Relaxed structures from a DFT study of an adatom of Ga on free-standing monolayer GaS

They can include metastable forms and reference structures, such as a clean host or a free molecule. Learned potentials proposed many of the starting structures, and made any amorphous part.

A slab (Ga73S72, charge +1), relaxed in r2SCAN+rVV10:
145
Lattice="21.4627 0 0 -10.7314 18.5873 0 0 0 21" pbc="T T F"
S 0.001 2.098 7.202
S 17.877 2.071 7.248
S -8.914 17.538 7.204
S 8.915 17.538 7.203
S 3.587 2.071 7.25
S 7.159 2.066 7.27
S 10.732 2.065 7.273
S 14.305 2.067 7.27
S -1.792 5.173 7.264
S 1.793 5.173 7.264
S 5.37 5.166 7.27
S 8.945 5.164 7.272
S 12.519 5.164 7.272
S 16.095 5.166 7.27
S -3.577 8.263 7.273
S 0.001 8.265 7.271
S 3.579 8.263 7.273
S 7.155 8.261 7.273
S 10.732 8.259 7.272
S 14.309 8.261 7.273
S -5.364 11.357 7.273
S -1.787 11.359 7.274
S 1.789 11.359 7.274
S 5.365 11.357 7.273
S 8.942 11.354 7.27
S 12.522 11.354 7.27
S -7.147 14.448 7.263
S 7.148 14.448 7.263
S 10.732 14.445 7.251
S -3.573 14.455 7.27
S 0.001 14.456 7.274
S 3.574 14.454 7.27
S -5.355 17.553 7.262
S -1.785 17.554 7.272
S 1.787 17.554 7.272
S 5.356 17.553 7.261
Ga 0 0 8.157
Ga 3.586 0.002 8.302
Ga 7.164 0.003 8.343
Ga 10.732 0.002 8.348
Ga 14.3 0.003 8.342
Ga 17.877 0.003 8.3
Ga 1.795 3.103 8.301
Ga 5.378 3.104 8.337
Ga 8.948 3.101 8.347
Ga 12.516 3.101 8.347
Ga 16.087 3.104 8.337
Ga 19.669 3.103 8.301
Ga 0.001 6.204 8.337
Ga 3.585 6.202 8.344
Ga 7.161 6.198 8.347
Ga 10.732 6.195 8.348
Ga 14.303 6.198 8.347
Ga 17.879 6.203 8.344
Ga -5.367 9.293 8.349
Ga -1.789 9.296 8.348
Ga 1.79 9.296 8.348
Ga 5.368 9.293 8.349
Ga 8.944 9.287 8.347
Ga 12.52 9.287 8.347
Ga -3.575 12.389 8.347
Ga 0.001 12.391 8.349
Ga 3.576 12.389 8.347
Ga 7.153 12.381 8.344
Ga 10.732 12.377 8.338
Ga 14.311 12.382 8.343
Ga -5.358 15.485 8.336
Ga -1.785 15.489 8.347
Ga 1.787 15.489 8.347
Ga 5.359 15.485 8.335
Ga 8.941 15.481 8.302
Ga 12.522 15.481 8.302
Ga 0 0 10.568
Ga 3.617 0.028 10.743
Ga 17.845 0.028 10.741
Ga 1.835 3.12 10.742
Ga 19.63 3.119 10.742
Ga 8.948 15.438 10.743
Ga 12.516 15.438 10.743
Ga 7.165 0.004 10.781
Ga 10.732 0.001 10.786
Ga 14.299 0.004 10.78
Ga 5.391 3.112 10.777
Ga 8.95 3.102 10.785
Ga 12.514 3.102 10.785
Ga 16.074 3.111 10.776
Ga 0.001 6.2 10.773
Ga 3.587 6.202 10.782
Ga 7.162 6.199 10.785
Ga 10.732 6.195 10.786
Ga 14.302 6.199 10.785
Ga 17.877 6.202 10.782
Ga -5.367 9.292 10.787
Ga -1.788 9.294 10.785
Ga 1.79 9.294 10.785
Ga 5.368 9.292 10.787
Ga 8.944 9.285 10.785
Ga 12.52 9.285 10.785
Ga -3.576 12.39 10.785
Ga 0.001 12.391 10.787
Ga 3.577 12.39 10.785
Ga 7.154 12.38 10.782
Ga 10.732 12.363 10.777
Ga 14.31 12.38 10.782
Ga -5.362 15.487 10.772
Ga -1.787 15.489 10.785
Ga 1.788 15.489 10.785
Ga 5.362 15.487 10.772
S 0 2.018 11.765
S 3.581 2.067 11.845
S 17.883 2.066 11.845
S -1.786 5.151 11.848
S 1.787 5.151 11.848
S -7.163 14.464 11.848
S 7.164 14.464 11.847
S 10.732 14.451 11.848
S -8.984 17.577 11.766
S -5.377 17.559 11.847
S 5.378 17.559 11.846
S 8.983 17.577 11.765
S 7.157 2.066 11.859
S 10.732 2.065 11.863
S 14.307 2.066 11.859
S 5.369 5.164 11.86
S 8.944 5.163 11.863
S 12.519 5.163 11.863
S 16.095 5.164 11.859
S -3.576 8.259 11.862
S 0.001 8.253 11.859
S 3.577 8.258 11.862
S 7.155 8.26 11.864
S 10.732 8.259 11.863
S 14.309 8.26 11.863
S -5.367 11.36 11.862
S -1.789 11.358 11.862
S 1.79 11.358 11.862
S 5.368 11.36 11.862
S 8.943 11.356 11.86
S 12.521 11.356 11.86
S -3.583 14.46 11.858
S 0 14.457 11.862
S 3.584 14.46 11.858
S -1.791 17.555 11.861
S 1.792 17.555 11.861
Ga 21.457 0.003 13.798

A slab (Ga73S72, charge +1), relaxed in r2SCAN+rVV10:
145
Lattice="21.4627 0 0 -10.7314 18.5873 0 0 0 21" pbc="T T F"
S 0.012 2.069 7.234
S 17.878 2.07 7.233
S -1.787 5.183 7.235
S -8.925 17.544 7.236
S 5.348 17.544 7.237
S 8.943 17.542 7.231
S 3.581 2.066 7.271
S 7.156 2.065 7.27
S 10.732 2.065 7.271
S 14.305 2.068 7.269
S 1.792 5.164 7.27
S 5.367 5.163 7.271
S 8.944 5.163 7.271
S 12.519 5.164 7.272
S 16.094 5.166 7.27
S -3.578 8.266 7.265
S 0.002 8.266 7.264
S 3.579 8.261 7.268
S 7.156 8.26 7.27
S 10.732 8.26 7.271
S 14.308 8.261 7.27
S -5.365 11.359 7.268
S -1.788 11.361 7.267
S 1.789 11.359 7.267
S 5.366 11.358 7.269
S 8.943 11.357 7.271
S 12.521 11.358 7.271
S -7.151 14.452 7.266
S -3.576 14.456 7.268
S -0.001 14.456 7.267
S 3.574 14.453 7.266
S 7.153 14.452 7.27
S 10.732 14.451 7.271
S -5.361 17.554 7.268
S -1.789 17.554 7.269
S 1.784 17.554 7.266
Ga 7.159 0 8.344
Ga 10.727 0 8.343
Ga -1.787 3.112 8.261
Ga 1.793 3.099 8.322
Ga 5.376 3.101 8.344
Ga 8.943 3.099 8.345
Ga 12.512 3.102 8.345
Ga 16.094 3.1 8.32
Ga -3.577 6.205 8.328
Ga 0.002 6.205 8.328
Ga 3.586 6.201 8.343
Ga 7.158 6.197 8.345
Ga 10.729 6.197 8.346
Ga 14.301 6.201 8.345
Ga -5.368 9.297 8.343
Ga -1.788 9.298 8.338
Ga 1.792 9.297 8.341
Ga 5.368 9.292 8.343
Ga 8.943 9.29 8.346
Ga 12.519 9.292 8.345
Ga -7.152 12.387 8.344
Ga -3.576 12.392 8.343
Ga 0 12.392 8.342
Ga 3.576 12.387 8.342
Ga 7.154 12.381 8.344
Ga 10.733 12.38 8.344
Ga -8.935 15.483 8.329
Ga -5.362 15.486 8.34
Ga -1.788 15.489 8.343
Ga 1.785 15.487 8.339
Ga 5.359 15.484 8.33
Ga 8.942 15.485 8.32
Ga -10.718 18.577 8.262
Ga -7.147 18.583 8.331
Ga 3.569 18.584 8.329
Ga 7.142 18.579 8.261
Ga -1.79 3.147 10.687
Ga -10.69 18.561 10.688
Ga 7.114 18.561 10.688
Ga 3.588 0 10.769
Ga 7.159 0 10.781
Ga 10.728 -0.001 10.781
Ga 14.296 -0.001 10.766
Ga 1.845 3.13 10.765
Ga 5.382 3.104 10.782
Ga 8.944 3.1 10.783
Ga 12.505 3.104 10.783
Ga 16.042 3.129 10.765
Ga -3.583 6.206 10.766
Ga 0.006 6.207 10.765
Ga 3.59 6.205 10.78
Ga 7.158 6.198 10.783
Ga 10.727 6.198 10.784
Ga 14.295 6.205 10.783
Ga -5.368 9.297 10.78
Ga -1.788 9.298 10.776
Ga 1.792 9.296 10.779
Ga 5.369 9.292 10.782
Ga 8.943 9.289 10.784
Ga 12.518 9.292 10.783
Ga -7.152 12.388 10.781
Ga -3.576 12.392 10.78
Ga 0.001 12.392 10.78
Ga 3.577 12.387 10.78
Ga 7.154 12.375 10.782
Ga 10.734 12.375 10.782
Ga 8.944 15.425 10.763
Ga -8.935 15.478 10.766
Ga -5.362 15.487 10.777
Ga -1.788 15.488 10.78
Ga 1.786 15.487 10.777
Ga 5.361 15.479 10.768
S -0.024 2.052 11.786
S 17.908 2.052 11.784
S -1.789 5.151 11.836
S -8.954 17.56 11.838
S 5.377 17.561 11.837
S 8.943 17.58 11.788
S 3.58 2.064 11.856
S 7.156 2.064 11.86
S 10.731 2.063 11.86
S 14.307 2.062 11.855
S 1.787 5.166 11.855
S 5.367 5.164 11.86
S 8.942 5.162 11.86
S 12.518 5.164 11.862
S 16.099 5.166 11.854
S -3.575 8.257 11.851
S 0 8.257 11.851
S 3.577 8.262 11.858
S 7.154 8.261 11.86
S 10.732 8.261 11.861
S 14.309 8.263 11.86
S -5.364 11.359 11.858
S -1.787 11.357 11.856
S 1.79 11.358 11.857
S 5.366 11.357 11.859
S 8.944 11.357 11.861
S 12.522 11.358 11.86
S -7.157 14.46 11.853
S -3.578 14.457 11.856
S 0.002 14.457 11.856
S 3.582 14.459 11.852
S 7.153 14.456 11.855
S 10.735 14.457 11.854
S -5.37 17.556 11.852
S -1.788 17.553 11.858
S 1.794 17.555 11.852
Ga 19.695 1.037 13.769

A slab (Ga73S72, net moment 1 μB), relaxed in r2SCAN+rVV10:
145
Lattice="21.4627 0 0 -10.7314 18.5873 0 0 0 21" pbc="T T F"
S 9.025 17.507 7.232
S 0.009 2.072 7.343
S 17.891 2.103 7.28
S 7.152 14.445 7.343
S 10.752 14.434 7.34
S -8.913 17.548 7.34
S 5.335 17.531 7.279
S 3.586 2.065 7.363
S 7.162 2.064 7.376
S 10.737 2.064 7.392
S 14.31 2.064 7.407
S -1.788 5.172 7.38
S 1.792 5.167 7.362
S 5.37 5.162 7.37
S 8.948 5.16 7.38
S 12.524 5.159 7.393
S 16.096 5.156 7.385
S -3.577 8.258 7.38
S 0 8.263 7.369
S 3.577 8.261 7.369
S 7.157 8.257 7.37
S 10.736 8.255 7.377
S 14.312 8.252 7.386
S 12.529 11.347 7.37
S -5.361 11.353 7.376
S -1.787 11.358 7.377
S 1.786 11.358 7.369
S 5.364 11.354 7.362
S 8.947 11.351 7.363
S -7.141 14.449 7.364
S -3.57 14.455 7.376
S 0.002 14.458 7.379
S 3.57 14.452 7.379
S -5.352 17.553 7.37
S -1.779 17.556 7.385
S 1.794 17.559 7.384
Ga 7.199 18.561 8.233
Ga 1.795 3.099 8.427
Ga 5.371 3.097 8.443
Ga 19.666 3.086 8.408
Ga 0.005 6.2 8.442
Ga 3.58 6.195 8.44
Ga 7.158 6.194 8.447
Ga -1.789 9.292 8.449
Ga 1.788 9.294 8.443
Ga 5.367 9.291 8.44
Ga 8.946 9.289 8.443
Ga -7.15 12.387 8.444
Ga 0.001 12.392 8.449
Ga 3.576 12.385 8.442
Ga 7.156 12.385 8.427
Ga 10.739 12.383 8.434
Ga -8.935 15.485 8.421
Ga -5.359 15.487 8.444
Ga 5.372 15.502 8.408
Ga 8.958 15.484 8.383
Ga -10.719 18.576 8.383
Ga -7.143 18.584 8.434
Ga 7.162 -0.001 8.452
Ga 8.946 3.096 8.457
Ga 12.52 3.098 8.472
Ga 16.125 3.056 8.463
Ga 10.735 6.194 8.457
Ga 14.318 6.186 8.465
Ga 17.874 6.191 8.454
Ga -5.364 9.29 8.455
Ga 12.525 9.287 8.452
Ga -3.575 12.39 8.45
Ga -1.785 15.489 8.454
Ga 1.786 15.501 8.453
Ga 0.013 18.583 8.464
Ga 3.626 18.583 8.462
Ga 17.39 0.284 10.542
Ga 21.452 0.013 10.823
Ga 8.926 15.492 10.823
Ga 3.57 -0.001 10.871
Ga 7.149 -0.001 10.889
Ga 14.302 0.025 10.893
Ga -1.769 3.101 10.854
Ga 1.802 3.104 10.865
Ga 5.368 3.097 10.88
Ga 8.938 3.097 10.894
Ga 12.5 3.109 10.909
Ga 16.072 3.091 10.894
Ga 0.005 6.202 10.877
Ga 3.58 6.196 10.878
Ga 7.155 6.195 10.884
Ga 10.729 6.2 10.894
Ga 14.311 6.201 10.903
Ga 17.871 6.194 10.892
Ga -5.367 9.295 10.893
Ga -1.79 9.294 10.886
Ga 1.787 9.294 10.881
Ga 5.366 9.291 10.878
Ga 8.944 9.292 10.881
Ga 12.518 9.299 10.889
Ga -7.157 12.394 10.882
Ga -3.579 12.392 10.887
Ga -0.001 12.392 10.886
Ga 3.573 12.384 10.877
Ga 7.155 12.377 10.865
Ga 10.729 12.398 10.871
Ga -5.37 15.49 10.882
Ga -1.791 15.489 10.892
Ga 1.782 15.503 10.891
Ga 5.372 15.47 10.854
Ga 12.511 15.494 10.859
Ga -0.003 18.583 10.902
S 8.838 17.615 11.741
S 0.007 2.06 11.927
S 3.575 2.064 11.949
S -1.783 5.157 11.941
S 8.943 11.362 11.949
S -7.168 14.464 11.947
S 3.584 14.454 11.941
S 7.162 14.453 11.926
S 10.711 14.476 11.926
S -8.97 17.562 11.927
S 7.147 2.065 11.964
S 10.719 2.064 11.978
S 14.291 2.075 11.987
S 17.911 2.09 11.987
S 1.79 5.161 11.951
S 5.364 5.162 11.956
S 8.939 5.165 11.966
S 12.514 5.174 11.978
S 16.091 5.181 11.99
S -3.575 8.262 11.965
S 0.002 8.261 11.959
S 3.578 8.261 11.953
S 7.154 8.262 11.956
S 10.728 8.267 11.965
S 14.304 8.272 11.969
S -5.37 11.364 11.962
S -1.789 11.359 11.96
S 1.789 11.357 11.959
S 5.368 11.358 11.951
S 12.513 11.37 11.956
S -3.584 14.457 11.962
S 0 14.454 11.964
S 5.355 17.519 11.988
S -5.379 17.555 11.955
S -1.8 17.553 11.969
S 1.771 17.551 11.989
Ga 7.399 18.444 13.768

A slab (Ga73S72, net moment 1 μB), relaxed in r2SCAN+rVV10:
145
Lattice="21.4627 0 0 -10.7314 18.5873 0 0 0 21" pbc="T T F"
S 14.272 2.028 7.173
S 10.719 2.064 7.244
S 17.83 2.104 7.228
S 12.528 5.164 7.236
S 16.116 5.22 7.168
S 14.309 8.279 7.244
S -8.936 17.556 7.247
S -0.024 2.084 7.284
S 3.569 2.07 7.271
S 7.148 2.067 7.258
S -1.781 5.168 7.271
S 1.794 5.168 7.27
S 5.368 5.166 7.267
S 8.945 5.165 7.252
S -3.567 8.278 7.256
S 0.006 8.263 7.27
S 3.582 8.263 7.272
S 7.157 8.265 7.263
S 10.735 8.266 7.252
S -5.362 11.369 7.258
S -1.782 11.365 7.265
S 1.794 11.361 7.272
S 5.371 11.363 7.272
S 8.946 11.364 7.267
S 12.52 11.371 7.259
S -7.154 14.463 7.265
S -3.575 14.46 7.264
S 0.002 14.455 7.264
S 3.583 14.459 7.27
S 7.158 14.46 7.272
S 10.726 14.471 7.273
S 1.782 17.545 7.256
S -5.367 17.559 7.265
S -1.792 17.554 7.258
S 5.369 17.556 7.271
S 8.918 17.578 7.282
Ga 0.004 0.003 8.298
Ga 3.578 0.002 8.335
Ga 7.158 0.004 8.334
Ga 10.73 0.005 8.326
Ga 14.299 0.011 8.317
Ga 17.85 0.07 8.331
Ga 1.779 3.105 8.337
Ga 5.369 3.1 8.338
Ga 8.946 3.099 8.326
Ga 12.539 3.089 8.301
Ga 19.603 3.101 8.33
Ga 15.987 3.167 8.291
Ga 0.004 6.198 8.343
Ga 3.585 6.199 8.344
Ga 7.165 6.197 8.334
Ga 10.745 6.194 8.317
Ga 14.332 6.189 8.3
Ga 17.875 6.204 8.315
Ga -5.366 9.299 8.325
Ga -1.786 9.301 8.339
Ga 1.792 9.297 8.345
Ga 5.373 9.296 8.342
Ga 8.952 9.293 8.334
Ga 12.527 9.297 8.327
Ga -7.151 12.394 8.335
Ga -3.574 12.394 8.337
Ga 0.002 12.395 8.343
Ga 3.581 12.396 8.345
Ga 7.16 12.393 8.344
Ga 10.735 12.396 8.338
Ga -8.94 15.496 8.336
Ga -5.362 15.492 8.337
Ga -1.785 15.492 8.337
Ga 1.787 15.491 8.339
Ga 5.369 15.496 8.343
Ga 8.936 15.507 8.338
Ga 12.56 3.095 10.735
Ga 16.127 3.073 10.72
Ga 14.339 6.162 10.734
Ga -10.683 18.565 10.723
Ga 7.166 0.004 10.772
Ga 10.737 0.01 10.763
Ga 14.308 0.02 10.758
Ga 17.859 0.056 10.766
Ga 1.847 3.119 10.776
Ga 5.388 3.1 10.775
Ga 8.96 3.098 10.764
Ga 19.62 3.099 10.766
Ga 0.006 6.193 10.777
Ga 3.591 6.201 10.782
Ga 7.17 6.197 10.771
Ga 10.749 6.191 10.755
Ga 17.873 6.189 10.757
Ga -1.786 9.293 10.775
Ga 1.793 9.295 10.782
Ga 5.375 9.294 10.78
Ga 8.955 9.288 10.771
Ga 12.535 9.284 10.764
Ga 16.097 9.29 10.763
Ga -7.147 12.386 10.772
Ga -3.572 12.39 10.774
Ga 0.003 12.394 10.78
Ga 3.582 12.396 10.782
Ga 7.162 12.387 10.782
Ga 10.745 12.378 10.775
Ga 8.957 15.442 10.777
Ga -8.928 15.484 10.774
Ga -5.356 15.488 10.774
Ga -1.781 15.493 10.774
Ga 1.792 15.494 10.775
Ga 5.374 15.496 10.778
Ga -7.137 18.585 10.774
S 0.011 2.056 11.804
S 7.17 2.068 11.847
S 10.747 2.072 11.829
S 14.325 2.071 11.833
S 16.108 5.141 11.828
S -1.79 5.16 11.838
S 8.959 5.164 11.837
S 12.539 5.157 11.813
S 14.317 8.246 11.827
S -3.576 8.257 11.837
S 7.165 8.261 11.849
S 10.743 8.255 11.838
S 12.531 11.35 11.847
S -5.361 11.355 11.845
S -7.146 14.455 11.849
S -3.57 14.457 11.848
S -5.355 17.555 11.848
S -1.78 17.559 11.845
S 1.792 17.561 11.838
S 5.37 17.568 11.84
S 8.962 17.561 11.807
S 3.601 2.063 11.858
S 1.799 5.166 11.863
S 5.38 5.165 11.85
S 0.004 8.258 11.853
S 3.585 8.264 11.856
S -1.785 11.358 11.852
S 1.794 11.362 11.855
S 5.372 11.36 11.856
S 8.953 11.355 11.851
S 10.75 14.446 11.857
S 0.005 14.46 11.852
S 3.586 14.464 11.853
S 7.161 14.457 11.862
S -8.933 17.555 11.857
S 18.012 1.999 12.029
Ga 19.919 0.903 13.832

A slab (Ga73S72, net moment 1 μB), relaxed in r2SCAN+rVV10:
145
Lattice="21.4627 0 0 -10.7314 18.5873 0 0 0 21" pbc="T T F"
S 0.001 2.08 7.242
S 8.942 5.173 7.25
S 12.522 5.173 7.25
S 7.144 8.261 7.241
S 10.732 8.276 7.233
S 14.32 8.261 7.241
S 8.89 11.356 7.17
S 12.574 11.356 7.17
S 10.732 14.399 7.224
S 3.574 2.064 7.267
S 7.154 2.075 7.264
S 10.732 2.075 7.261
S 14.31 2.075 7.264
S 17.89 2.064 7.267
S -1.787 5.17 7.261
S 1.788 5.17 7.261
S 5.361 5.166 7.255
S 16.103 5.166 7.255
S -3.57 8.267 7.255
S 0.001 8.27 7.261
S 3.571 8.268 7.255
S -5.349 11.367 7.253
S -1.784 11.371 7.262
S 1.785 11.371 7.262
S 5.35 11.367 7.253
S -7.15 14.468 7.266
S -3.576 14.469 7.267
S 0.001 14.47 7.269
S 3.577 14.469 7.267
S 7.151 14.468 7.266
S -8.944 17.532 7.277
S 8.945 17.532 7.277
S -5.364 17.565 7.267
S -1.789 17.566 7.269
S 1.79 17.566 7.269
S 5.365 17.565 7.267
Ga 0.001 0.011 8.291
Ga 7.156 0.013 8.341
Ga 10.732 0.014 8.34
Ga 14.308 0.013 8.341
Ga -1.786 3.106 8.331
Ga 1.787 3.106 8.331
Ga 5.365 3.108 8.335
Ga 8.945 3.115 8.332
Ga 12.519 3.115 8.331
Ga 16.099 3.108 8.335
Ga -3.578 6.206 8.331
Ga 0 6.206 8.334
Ga 3.579 6.206 8.331
Ga 7.153 6.208 8.324
Ga 10.732 6.218 8.315
Ga 14.311 6.208 8.323
Ga -5.365 9.299 8.322
Ga -1.788 9.304 8.334
Ga 1.789 9.304 8.334
Ga 5.366 9.299 8.323
Ga 8.942 9.324 8.298
Ga 12.522 9.324 8.298
Ga 10.732 12.274 8.291
Ga -3.573 12.399 8.336
Ga 0.001 12.401 8.34
Ga 3.574 12.399 8.336
Ga 7.156 12.387 8.313
Ga 14.308 12.387 8.313
Ga 8.98 15.434 8.324
Ga 12.484 15.434 8.324
Ga -5.366 15.499 8.339
Ga -1.788 15.5 8.342
Ga 1.79 15.5 8.342
Ga 5.367 15.499 8.339
Ga -7.159 18.583 8.332
Ga 7.16 18.583 8.332
Ga 0.001 0.062 10.716
Ga 8.959 9.34 10.732
Ga 12.505 9.34 10.732
Ga 10.732 12.437 10.72
Ga 3.618 0.047 10.772
Ga 7.161 0.019 10.779
Ga 10.732 0.017 10.777
Ga 14.303 0.019 10.779
Ga 17.846 0.047 10.772
Ga -1.789 3.122 10.769
Ga 1.79 3.122 10.77
Ga 5.375 3.125 10.772
Ga 8.947 3.12 10.769
Ga 12.517 3.12 10.769
Ga 16.089 3.125 10.772
Ga -3.582 6.213 10.769
Ga 0.001 6.214 10.77
Ga 3.583 6.213 10.769
Ga 7.159 6.221 10.761
Ga 10.732 6.222 10.752
Ga 14.304 6.221 10.761
Ga -5.372 9.303 10.76
Ga -1.791 9.307 10.771
Ga 1.792 9.307 10.771
Ga 5.373 9.303 10.76
Ga -3.579 12.402 10.772
Ga 0.001 12.402 10.777
Ga 3.58 12.402 10.772
Ga 7.168 12.391 10.754
Ga 14.295 12.391 10.754
Ga 8.972 15.449 10.759
Ga 12.492 15.449 10.76
Ga -5.369 15.504 10.774
Ga -1.789 15.501 10.779
Ga 1.79 15.501 10.779
Ga 5.371 15.504 10.774
S 7.158 2.086 11.848
S 10.732 2.084 11.847
S 14.306 2.086 11.848
S -1.789 5.18 11.845
S 1.791 5.18 11.845
S 5.372 5.185 11.844
S 8.948 5.186 11.835
S 12.516 5.186 11.835
S 16.092 5.185 11.844
S -3.581 8.276 11.842
S 0.001 8.276 11.845
S 3.582 8.276 11.842
S 7.166 8.282 11.825
S 10.732 8.289 11.812
S 14.298 8.282 11.825
S -5.37 11.369 11.835
S -1.79 11.371 11.849
S 1.791 11.371 11.849
S 5.371 11.369 11.835
S 8.956 11.383 11.828
S 12.508 11.383 11.828
S -7.163 14.465 11.835
S -3.583 14.47 11.85
S 3.584 14.47 11.85
S 7.164 14.465 11.835
S -8.952 17.576 11.8
S 8.953 17.576 11.799
S 0.001 2.081 11.852
S 3.581 2.096 11.853
S 17.882 2.096 11.853
S 0.001 14.469 11.853
S -5.364 17.571 11.859
S -1.787 17.569 11.854
S 1.788 17.569 11.854
S 5.365 17.571 11.859
S 10.732 14.602 12.016
Ga 10.732 16.831 13.83

A slab (Ga73S72, charge +1), relaxed in HSE06:
145
Lattice="21.5908 0 0 -10.7954 18.6982 0 0 0 21" pbc="T T F"
S 0 2.109 7.168
S 3.607 2.083 7.216
S 7.201 2.079 7.231
S 10.795 2.078 7.233
S 14.389 2.079 7.231
S 17.984 2.083 7.216
S -1.803 5.202 7.226
S 1.802 5.202 7.226
S 5.401 5.197 7.23
S 8.997 5.195 7.232
S 12.593 5.195 7.232
S 16.19 5.197 7.23
S -3.6 8.312 7.233
S 0 8.313 7.231
S 3.599 8.312 7.233
S 7.197 8.31 7.233
S 10.795 8.309 7.232
S 14.394 8.31 7.233
S -5.397 11.425 7.234
S -1.799 11.427 7.234
S 1.799 11.427 7.234
S 5.397 11.425 7.234
S 8.995 11.423 7.23
S 12.596 11.423 7.23
S -7.192 14.536 7.226
S -3.596 14.542 7.232
S 0 14.543 7.234
S 3.596 14.542 7.232
S 7.191 14.536 7.227
S 10.795 14.533 7.215
S -8.969 17.644 7.168
S 8.969 17.644 7.168
S -5.389 17.658 7.227
S -1.798 17.66 7.234
S 1.797 17.66 7.234
S 5.389 17.658 7.227
Ga 0 0 8.116
Ga 3.606 0.002 8.259
Ga 7.206 0.004 8.296
Ga 10.795 0.002 8.3
Ga 14.385 0.004 8.296
Ga 17.985 0.002 8.258
Ga 1.804 3.122 8.258
Ga 5.41 3.123 8.29
Ga 9.001 3.12 8.298
Ga 12.59 3.12 8.298
Ga 16.181 3.123 8.29
Ga 19.786 3.122 8.258
Ga 0 6.24 8.29
Ga 3.606 6.239 8.295
Ga 7.202 6.235 8.298
Ga 10.795 6.233 8.298
Ga 14.388 6.235 8.298
Ga 17.985 6.239 8.295
Ga 5.399 9.348 8.299
Ga 8.997 9.343 8.298
Ga 12.594 9.343 8.297
Ga 16.191 9.348 8.299
Ga -1.8 9.351 8.299
Ga 1.8 9.351 8.299
Ga -3.597 12.464 8.299
Ga 0 12.466 8.3
Ga 3.597 12.464 8.299
Ga 7.195 12.456 8.296
Ga 10.795 12.452 8.29
Ga 14.395 12.456 8.296
Ga -5.391 15.578 8.29
Ga -1.797 15.582 8.299
Ga 1.797 15.582 8.299
Ga 5.391 15.578 8.29
Ga 8.994 15.575 8.258
Ga 12.596 15.575 8.258
Ga 0 0 10.551
Ga 3.636 0.027 10.724
Ga 17.954 0.027 10.724
Ga 1.842 3.136 10.724
Ga 19.749 3.136 10.724
Ga 9 15.535 10.724
Ga 12.59 15.535 10.724
Ga 7.207 0.005 10.758
Ga 10.795 0.003 10.762
Ga 14.384 0.005 10.758
Ga 5.422 3.131 10.753
Ga 9.003 3.121 10.76
Ga 12.588 3.121 10.76
Ga 16.168 3.131 10.753
Ga 0 6.237 10.75
Ga 3.608 6.239 10.758
Ga 7.204 6.236 10.76
Ga 10.795 6.233 10.761
Ga 14.386 6.236 10.76
Ga 17.983 6.239 10.758
Ga 5.4 9.348 10.762
Ga 8.997 9.341 10.76
Ga 12.594 9.341 10.76
Ga 16.191 9.348 10.762
Ga -1.8 9.35 10.76
Ga 1.8 9.35 10.76
Ga 10.795 12.437 10.753
Ga -3.598 12.465 10.761
Ga 0 12.466 10.762
Ga 3.598 12.465 10.761
Ga 7.196 12.454 10.758
Ga 14.394 12.455 10.758
Ga -5.395 15.58 10.751
Ga -1.798 15.582 10.761
Ga 1.798 15.582 10.761
Ga 5.394 15.58 10.751
S 0 2.029 11.744
S -9.039 17.684 11.744
S 9.038 17.684 11.743
S 3.604 2.081 11.815
S 7.199 2.079 11.828
S 10.795 2.078 11.83
S 14.391 2.079 11.828
S 17.987 2.081 11.814
S -1.798 5.182 11.817
S 1.798 5.183 11.817
S 5.4 5.196 11.828
S 8.997 5.195 11.829
S 12.593 5.195 11.829
S 16.19 5.196 11.828
S -3.598 8.308 11.828
S 0 8.303 11.825
S 3.598 8.308 11.828
S 7.197 8.31 11.83
S 10.795 8.309 11.829
S 14.393 8.31 11.83
S -5.4 11.428 11.828
S -1.8 11.426 11.828
S 1.8 11.426 11.828
S 5.399 11.428 11.829
S 8.996 11.424 11.828
S 12.594 11.424 11.828
S -3.605 14.547 11.826
S 0 14.544 11.828
S 3.604 14.547 11.826
S 10.795 14.537 11.815
S -7.207 14.55 11.817
S 7.206 14.55 11.817
S -5.409 17.664 11.817
S -1.802 17.66 11.829
S 1.801 17.66 11.829
S 5.408 17.664 11.818
Ga -0.001 0.001 13.832
